Relaxed structures from a DFT study of F on C's site next to a vacancy of Si in SiC (P63mc); 4H polytype, on the Si site with 4 C at 1.88 to 1.89 Å and the C site with 4 Si at 1.88 to 1.90 Å

They can include metastable forms, forms that only their symmetry keeps from distorting, and reference structures, such as a clean host or a free molecule. Many lattices were held, and may come from another functional. Learned potentials proposed many of the starting structures, and made any amorphous part.

A supercell with the defect (79 C, 1 F and 79 Si atoms, charge -1), relaxed in r2SCAN:
159
Lattice="-6.1558 10.6622 0 7.6948 -2.6655 -10.0772 -12.3116 -5.3311 0" pbc="T T T"
Si -1.547 -2.671 -10.073
Si 1.533 -2.664 -10.075
Si 4.615 -2.646 -10.074
Si 0.002 -0.006 -10.074
Si 1.561 2.659 -10.072
Si 0.013 5.337 -10.061
Si -1.403 2.583 -9.995
Si -3.081 5.485 -9.996
C -6.156 -5.331 -8.195
C -3.074 -5.332 -8.191
C -7.699 -2.666 -8.191
C -4.615 -2.662 -8.191
C -1.534 -2.662 -8.183
C 1.537 -2.67 -8.19
C 4.615 -2.666 -8.188
C -9.232 0.001 -8.193
C -6.153 0.005 -8.195
C -3.076 0.002 -8.186
C -0.003 0.002 -8.188
C 3.074 -0.001 -8.19
C -10.774 2.662 -8.19
C -7.689 2.665 -8.196
C -1.542 2.671 -8.177
C 1.54 2.665 -8.186
C -6.153 5.331 -8.187
C -3.074 5.324 -8.179
C 0.003 5.332 -8.182
C -4.601 2.674 -8.04
Si -4.612 -6.221 -7.574
Si -3.076 -3.553 -7.576
Si -0.006 -3.57 -7.56
Si -6.155 -3.548 -7.575
Si -7.68 -0.876 -7.57
Si -4.621 -0.872 -7.574
Si -1.555 -0.886 -7.56
Si 1.534 -0.891 -7.558
Si 4.617 -0.885 -7.564
Si -9.215 1.783 -7.569
Si -6.109 1.804 -7.589
Si -3.134 1.789 -7.565
Si 3.083 1.778 -7.555
Si -7.682 4.43 -7.574
Si -4.635 4.387 -7.566
Si 1.55 4.447 -7.553
Si 0.005 7.113 -7.552
Si 0.009 1.771 -7.541
Si -1.533 4.446 -7.541
Si -3.082 7.117 -7.545
C -7.701 -6.222 -5.672
C -9.234 -3.556 -5.664
C -6.158 -3.554 -5.678
C -3.078 -3.552 -5.671
C -10.774 -0.889 -5.66
C -7.698 -0.889 -5.672
C -4.617 -0.879 -5.662
C -1.537 -0.891 -5.659
C 1.535 -0.89 -5.668
C -12.314 1.777 -5.663
C -9.235 1.775 -5.672
C -6.175 1.766 -5.652
C 0.005 1.778 -5.655
C -10.773 4.441 -5.677
C -7.688 4.438 -5.662
C -1.542 4.442 -5.655
C -6.159 7.11 -5.66
C -3.08 7.11 -5.663
C -3.052 1.763 -5.642
C -4.617 4.472 -5.644
Si -6.166 -5.338 -5.07
Si -4.621 -2.652 -5.089
Si -4.617 2.665 -5.082
Si -9.224 5.323 -5.088
Si -10.766 -2.664 -5.028
Si -7.696 -2.658 -5.043
Si -1.535 -2.664 -5.045
Si -12.312 0.002 -5.028
Si -9.231 0.002 -5.039
Si -6.166 0.009 -5.042
Si -3.071 0.005 -5.036
Si 0 -0.002 -5.035
Si 3.073 -0.002 -5.034
Si -10.766 2.66 -5.042
Si -7.692 2.653 -5.041
Si -1.541 2.658 -5.027
Si -6.147 5.334 -5.036
Si -3.087 5.334 -5.027
Si -4.62 7.997 -5.036
Si -1.541 7.995 -5.032
C -9.236 -5.34 -3.169
C -7.689 -2.661 -3.17
C -4.617 -2.665 -3.151
C -9.234 0 -3.151
C -13.858 2.667 -3.167
C -10.764 2.667 -3.169
C -4.617 2.664 -3.161
C -12.33 5.318 -3.158
C -9.233 5.331 -3.15
C -4.62 7.994 -3.151
C -10.767 -2.667 -3.144
C -12.31 0.005 -3.143
C -6.155 -0.008 -3.144
C -3.081 -0.01 -3.141
C 0 -0.001 -3.149
C -7.699 2.669 -3.144
C -1.534 2.667 -3.14
C -6.165 5.331 -3.141
C -3.075 5.332 -3.142
C -7.697 7.994 -3.145
Si -10.801 6.203 -2.861
Si -10.759 -4.448 -2.503
Si -7.721 -4.429 -2.462
Si -12.304 -1.773 -2.51
Si -9.223 -1.78 -2.503
Si -6.176 -1.784 -2.527
Si -3.069 -1.776 -2.521
Si -13.848 0.9 -2.5
Si -10.769 0.897 -2.503
Si -7.699 0.885 -2.522
Si -4.62 0.891 -2.525
Si -1.536 0.888 -2.518
Si -12.311 3.52 -2.461
Si -9.246 3.538 -2.527
Si -6.153 3.548 -2.525
Si -15.381 3.558 -2.516
Si -3.08 3.553 -2.521
Si -7.687 6.224 -2.521
Si -4.614 6.219 -2.518
Si -6.149 8.887 -2.517
C -12.308 3.398 -0.695
C -13.98 6.296 -0.695
C -10.798 -4.455 -0.617
C -12.308 -1.776 -0.62
C -9.226 -1.753 -0.613
C -6.148 -1.806 -0.63
C -13.872 0.871 -0.615
C -10.747 0.882 -0.612
C -7.696 0.887 -0.624
C -4.624 0.884 -0.624
C -1.549 0.884 -0.624
C -3.086 3.543 -0.624
C -15.392 3.552 -0.63
C -9.251 3.573 -0.629
C -6.157 3.552 -0.624
C -7.702 6.22 -0.619
C -4.621 6.219 -0.624
C -9.236 8.875 -0.62
C -6.161 8.88 -0.624
F -10.526 6.36 -0.522
Si -10.76 -2.673 -0.01
Si -7.712 -2.737 -0.011
Si -12.311 0.014 -0.01
Si -0.001 0.002 -0.001
Si -16.911 2.675 -0.004
Si -13.807 2.698 -0.023
Si -10.841 2.684 -0.009
Si -4.618 2.662 -0.001
Si -1.536 2.669 -0.007
Si -15.337 5.35 -0.024
Si -3.076 5.324 -0.004
